Relaxed structures: P42/mnm IrO2(110) on Fd-3m NdMg2(100)

2 cells of IrO2(110) on 1 of NdMg2(100), with [1-10] along [011]; the film is strained by −3.1% and −3.2% in the plane and +1.4% along its normal. The learned potential PET-MAD placed the film on the substrate, for up to three pairs of terminations. DFT then relaxed up to 6 Å on each side of the interface, with the rest of the substrate held and the rest of the film rigid, and the same atoms of each slab alone.

The interface (16 Ir, 12 Mg, 6 Nd and 32 O atoms), relaxed in r2SCAN+rVV10:
66
Lattice="6.1185 0 0 0 6.1185 0 0 0 38.4" pbc="T T F"
Mg 1.532 3.057 7.083
Mg 4.578 3.06 7.083
Nd 3.049 6.113 8.121
Mg 6.113 1.512 9.164
Mg 6.116 4.606 9.164
Nd 3.053 3.063 10.136
Mg 1.532 0.002 11.337
Mg 4.586 6.116 11.342
Nd 0 3.059 12.445
Mg 3.059 1.53 13.526
Mg 3.059 4.589 13.526
Nd 6.081 0 14.774
Mg 4.736 3.06 15.496
Mg 1.491 3.059 15.552
Nd 3.032 6.113 17.888
Mg 6.053 1.468 18.114
Mg 6.053 4.642 18.114
Nd 3.377 3.054 18.339
O 1.644 1.524 19.042
O 1.644 4.584 19.042
O 5.679 3.054 19.575
O 5.757 6.113 19.707
Ir 4.484 1.491 20.279
Ir 4.484 4.617 20.279
Ir 1.45 3.054 20.456
Ir 1.516 6.113 20.466
O 3.38 3.054 20.89
O 3.416 6.113 20.965
O 1.365 1.523 21.707
O 1.365 4.584 21.706
O 4.84 1.532 22.442
O 4.839 4.575 22.442
O 2.86 3.054 23.638
O 2.86 6.113 23.638
Ir 1.673 1.524 23.663
O 0.501 3.054 23.746
Ir 4.745 3.054 23.666
Ir 1.672 4.583 23.663
O 0.5 6.113 23.747
Ir 4.746 6.113 23.664
O 4.742 1.524 24.924
O 4.742 4.583 24.924
O 1.681 1.524 25.64
O 1.681 4.583 25.64
O 5.912 3.055 26.827
O 5.912 6.114 26.827
Ir 4.743 1.526 26.899
Ir 1.671 3.054 26.892
Ir 4.743 4.586 26.899
Ir 1.671 6.113 26.892
O 3.553 3.054 26.969
O 3.553 6.113 26.969
O 1.552 1.526 28.12
O 1.552 4.585 28.12
O 4.902 1.528 28.855
O 4.902 4.588 28.855
O 2.932 3.058 29.92
O 2.932 6.117 29.92
Ir 1.753 1.529 30.043
Ir 1.753 4.588 30.043
Ir 4.808 0 30.142
Ir 4.808 3.059 30.142
O 0.591 3.057 30.398
O 0.591 6.117 30.398
O 4.632 1.529 31.32
O 4.632 4.588 31.32

The strained slab of P42/mnm IrO2(110) alone (16 Ir and 32 O atoms), relaxed in r2SCAN+rVV10:
48
Lattice="6.1185 0 0 0 6.1185 0 0 0 25.6" pbc="T T F"
O 1.63 1.525 6.73
O 1.63 4.584 6.73
O 3.609 3.055 7.803
O 3.609 6.114 7.803
Ir 1.719 3.055 7.933
Ir 1.719 6.114 7.933
Ir 4.784 1.525 8.024
Ir 4.784 4.584 8.024
O 5.958 3.055 8.053
O 5.958 6.114 8.053
O 1.738 1.525 9.212
O 1.738 4.584 9.212
O 4.532 1.524 9.937
O 4.532 4.583 9.937
O 0.45 3.054 11.114
O 0.45 6.113 11.114
Ir 1.633 1.524 11.169
O 2.802 3.054 11.238
Ir 4.684 3.054 11.185
Ir 1.633 4.583 11.17
O 2.802 6.113 11.238
Ir 4.684 6.113 11.185
O 4.706 1.524 12.441
O 4.706 4.583 12.441
O 1.645 1.524 13.158
O 1.645 4.583 13.158
O 5.876 3.055 14.345
O 5.876 6.114 14.345
Ir 4.707 1.526 14.417
Ir 1.635 3.054 14.41
Ir 4.707 4.585 14.417
Ir 1.635 6.113 14.41
O 3.517 3.054 14.486
O 3.517 6.113 14.486
O 1.516 1.526 15.637
O 1.516 4.585 15.637
O 4.866 1.528 16.372
O 4.866 4.588 16.372
O 2.896 3.058 17.438
O 2.896 6.117 17.438
Ir 1.717 1.528 17.56
Ir 1.717 4.588 17.56
Ir 4.772 0 17.659
Ir 4.772 3.059 17.659
O 0.555 3.057 17.916
O 0.555 6.116 17.916
O 4.596 1.529 18.838
O 4.596 4.588 18.838

The interface (16 Ir, 12 Mg, 6 Nd and 32 O atoms), relaxed in r2SCAN+rVV10:
66
Lattice="6.1185 0 0 0 6.1185 0 0 0 38.4" pbc="T T F"
Mg 1.835 3.052 6.721
Nd 3.087 6.111 7.731
Mg 0.002 1.533 8.659
Mg 0.003 4.58 8.659
Nd 3.023 3.06 9.743
Mg 1.531 0 10.868
Mg 4.593 6.117 10.867
Nd 6.115 3.058 11.986
Mg 3.059 1.53 13.051
Mg 3.059 4.589 13.051
Nd 6.03 0 14.453
Mg 1.411 3.059 15.1
Mg 4.537 3.058 15.517
Nd 3.039 6.118 15.85
Mg 4.913 1.445 18.354
Nd 2.105 3.054 18.416
Mg 4.912 4.666 18.354
Mg 1.967 6.113 18.887
O 0.518 1.48 19.282
O 0.518 4.627 19.281
O 4.552 3.053 19.841
O 4.577 6.113 19.975
Ir 3.346 1.524 20.541
Ir 3.345 4.583 20.541
Ir 0.312 3.054 20.703
Ir 0.288 6.113 20.773
O 2.229 3.053 21.133
O 2.232 6.113 21.139
O 0.189 1.544 21.977
O 0.188 4.564 21.978
O 3.648 1.532 22.694
O 3.648 4.578 22.694
Ir 0.459 1.527 23.929
O 1.649 3.054 23.898
Ir 3.532 3.055 23.92
Ir 0.459 4.58 23.929
O 1.645 6.112 23.893
Ir 3.533 6.114 23.913
O 5.405 3.053 24.011
O 5.408 6.113 23.992
O 3.537 1.525 25.182
O 3.537 4.584 25.182
O 0.476 1.524 25.898
O 0.476 4.584 25.898
O 4.708 3.056 27.086
O 4.708 6.115 27.086
Ir 3.538 1.527 27.158
Ir 0.466 3.055 27.151
O 2.349 3.055 27.227
Ir 3.538 4.586 27.158
Ir 0.466 6.114 27.151
O 2.349 6.114 27.227
O 0.347 1.527 28.378
O 0.347 4.586 28.378
O 3.697 1.529 29.113
O 3.697 4.588 29.113
O 1.727 3.058 30.179
O 1.727 6.118 30.179
Ir 0.548 1.529 30.301
Ir 0.548 4.589 30.301
Ir 3.603 0 30.4
Ir 3.603 3.06 30.4
O 5.505 3.058 30.657
O 5.505 6.117 30.657
O 3.427 1.53 31.578
O 3.427 4.589 31.578

The interface (16 Ir, 12 Mg, 6 Nd and 32 O atoms), relaxed in r2SCAN+rVV10:
66
Lattice="6.1185 0 0 0 6.1185 0 0 0 38.4" pbc="T T F"
Nd 0.006 6.113 7.068
Mg 1.542 3.056 7.838
Mg 4.567 3.055 7.84
Nd 3.058 6.112 8.911
Mg 0.001 1.525 10.052
Mg 0.004 4.592 10.055
Nd 3.056 3.062 11.139
Mg 1.53 0 12.237
Mg 4.589 0 12.237
Nd 0 3.059 13.319
Mg 3.091 1.531 14.447
Mg 3.091 4.593 14.448
Nd 0.018 0.004 15.358
Mg 1.468 3.064 16.442
Mg 4.537 3.065 16.786
Nd 2.981 0.005 17.824
Mg 0.181 1.52 18.58
Mg 0.181 4.609 18.58
O 4.857 3.065 18.877
O 4.895 0.006 19.053
O 2.756 1.524 19.815
O 2.756 4.605 19.812
Ir 1.554 0.005 20.306
Ir 1.6 3.065 20.268
Ir 4.598 1.555 20.46
Ir 4.597 4.574 20.46
O 0.408 1.553 20.75
O 0.408 4.577 20.749
O 4.46 0.005 21.688
O 4.437 3.065 21.69
O 1.743 0.006 22.422
O 1.759 3.065 22.393
Ir 1.647 1.534 23.637
O 5.879 1.535 23.602
Ir 4.689 3.065 23.649
Ir 1.647 4.595 23.637
O 5.879 4.595 23.602
Ir 4.694 0.005 23.651
O 3.521 1.533 23.718
O 3.521 4.596 23.718
O 1.644 0.006 24.903
O 1.644 3.065 24.903
O 4.702 0.005 25.619
O 4.702 3.065 25.619
O 2.815 1.537 26.807
O 2.815 4.596 26.807
Ir 1.645 0.008 26.878
O 0.456 1.536 26.948
Ir 4.692 1.535 26.872
Ir 1.645 3.067 26.878
O 0.456 4.595 26.948
Ir 4.692 4.595 26.872
O 4.573 0.007 28.099
O 4.573 3.067 28.099
O 1.804 0.01 28.834
O 1.804 3.069 28.834
O 5.952 1.539 29.9
O 5.952 4.598 29.9
Ir 4.774 0.01 30.022
Ir 4.774 3.069 30.022
Ir 1.71 1.541 30.121
Ir 1.71 4.6 30.121
O 3.612 1.539 30.378
O 3.612 4.598 30.378
O 1.534 0.011 31.299
O 1.534 3.07 31.299
